Relaxed structures from a DFT study of interstitial H in amorphous In-Ga-Zn oxide (In:Ga:Zn = 1:4:1)

They can include metastable forms and reference structures, such as a clean host or a free molecule. Learned potentials proposed many of the starting structures, and made any amorphous part.

A periodic cell (Ga48HIn12O102Zn12, charge -1), relaxed in HSE06:
175
Lattice="12.8658 0 0 0 12.8658 0 0 0 12.8658" pbc="T T T"
O 4.665 6.397 0.097
O 10.318 1.494 0.168
Ga 9.741 6.731 0.334
O 12.504 3.561 0.365
O 7.425 1.932 0.509
In 6.598 7.141 0.585
Zn 8.04 10.017 0.569
Ga 8.745 0.634 0.689
O 1.667 7.079 0.7
Ga 4.123 11.318 0.745
O 4.25 0.504 0.822
Ga 7.99 3.882 0.758
Zn 4.667 4.559 0.805
O 11.511 7.051 0.794
O 9.646 4.836 0.918
O 0.028 9.485 0.862
O 2.267 11.683 1.121
Zn 12.127 5.259 1.17
Ga 5.721 1.593 1.305
Ga 11.572 2.255 1.318
O 6.691 5.187 1.444
O 6.529 9.037 1.402
In 2.086 0.932 1.479
O 12.843 1.01 1.839
O 3.075 4.559 1.942
O 9.317 10.05 2.026
Ga 1.937 5.967 2.131
O 9.087 7.027 2.147
O 5.329 3.09 2.304
O 9.24 0.348 2.467
O 4.41 10.707 2.518
Ga 12.498 9.618 2.607
O 8.142 3.392 2.662
O 11.773 11.372 2.678
O 6.388 0.564 2.77
O 10.98 3.05 2.847
O 0.349 5.359 2.772
Ga 9.934 11.561 2.802
Ga 9.571 8.505 3.034
Ga 5.702 9.446 2.962
Zn 2.542 10.897 3.035
O 2.455 2.12 3.116
In 9.471 5.06 3.051
O 2.855 7.202 3.184
Ga 3.777 3.42 3.323
Ga 6.514 4.313 3.311
Ga 12.826 12.738 3.283
O 1.226 9.638 3.478
O 5.659 7.759 3.74
O 11.244 8.821 3.694
O 1.725 12.571 3.679
In 8.072 1.594 3.855
O 4.83 4.867 4.05
Ga 4.289 6.567 4.14
O 6.517 10.69 4.141
Ga 5.741 12.375 4.122
O 7.617 5.579 4.193
O 8.323 8.657 4.416
Ga 11.302 2.263 4.461
Ga 1.96 8.243 4.486
Ga 2.823 0.985 4.607
O 10.632 5.692 4.571
O 9.497 11.395 4.595
O 11.802 0.452 4.672
O 4.253 2.19 4.784
In 12.752 5.415 4.833
Ga 7.238 7.235 4.943
O 0.359 7.469 4.85
O 6.912 3.138 4.952
O 4.065 12.349 4.963
Ga 8.05 10.334 5.111
O 9.652 2.044 5.221
O 3.274 9.355 5.229
O 12.505 3.286 5.341
O 6.819 0.47 5.377
Ga 11.94 8.71 5.554
Ga 10.974 11.891 5.643
O 3.367 6.881 5.72
Ga 5.742 2.021 5.818
O 12.192 10.567 5.833
O 1.75 4.808 5.915
Zn 7.723 4.527 6.115
Ga 3.502 10.986 6.114
O 1.922 1.5 6.2
O 6.055 7.535 6.331
Ga 1.115 3.181 6.424
Ga 10.169 6.1 6.369
O 8.377 6.629 6.452
Ga 4.41 8.327 6.525
O 10.494 8.14 6.564
O 1.806 11.519 6.656
O 11.942 5.819 6.86
O 8.046 10.648 6.887
Ga 9.772 2.535 7.041
O 9.459 4.328 6.986
O 0.42 8.609 7.079
O 4.798 10.114 7.066
Zn 7.964 12.693 7.061
Ga 2.737 5.886 7.213
O 10.258 12.487 7.172
O 5.223 2.243 7.528
O 6.431 5.023 7.502
Ga 0.58 10.359 7.513
Ga 1.915 0.286 7.585
O 8.31 1.642 7.684
Zn 9.264 9.151 7.699
Ga 7.109 6.764 7.841
Ga 12.755 7.062 7.895
O 11.274 1.975 7.975
O 3.55 4.44 8.077
O 3.821 7.513 8.086
O 6.367 12.503 8.224
O 0.979 3.196 8.28
O 3.559 12.615 8.293
In 6.354 10.438 8.435
Ga 11.517 12.848 8.446
Ga 5.359 3.936 8.461
O 1.444 6.308 8.526
O 7.316 8.562 8.468
O 0.53 0.341 8.742
O 12.154 10.913 8.697
Ga 5.087 0.881 8.864
O 2.014 10.017 8.934
Ga 12.17 3.12 9.086
Ga 2.556 3.453 9.271
O 11.711 7.528 9.342
Ga 3.095 8.568 9.352
Ga 8.026 1.636 9.485
O 7.98 6.348 9.488
O 11.248 4.595 9.615
O 9.59 9.621 9.591
Ga 3.183 11.336 9.595
O 3.602 2.037 9.707
O 6.459 2.589 9.697
O 4.43 9.945 9.824
In 11.682 9.478 10.129
O 9.312 2.75 10.176
O 5.163 4.765 10.19
O 10.981 12.856 10.218
In 9 4.762 10.259
O 8.234 0.098 10.44
Zn 1.679 6.112 10.49
Ga 11.585 6.131 10.529
In 8.064 8.287 10.465
O 6.978 10.405 10.547
Zn 9.542 11.482 10.616
O 5.375 0.253 10.67
O 12.532 2.212 10.729
O 1.89 4.175 10.827
O 3.104 7.398 10.777
Zn 4.872 6.474 10.904
In 0.284 12.855 10.912
Zn 10.57 1.687 11.134
O 2.662 12.161 11.11
Ga 6.064 3.536 11.227
O 0.511 8.977 11.3
O 9.98 6.256 11.379
O 6.026 8.009 11.373
Ga 6.819 12.124 11.358
Ga 5.269 9.709 11.492
In 3.761 1.18 11.623
O 0.134 6.202 11.625
O 10.613 10.281 11.814
Ga 0.815 3.15 11.9
O 7.587 4.343 11.857
In 1.285 10.663 12.381
O 1.896 1.763 12.458
O 4.96 2.871 12.521
O 8.418 8.021 12.583
O 3.551 9.686 12.587
H 11.145 10.53 12.575
O 5.635 11.182 12.58
Ga 0.13 7.808 12.776
Zn 3.26 7.786 12.811
O 8.191 11.912 12.8
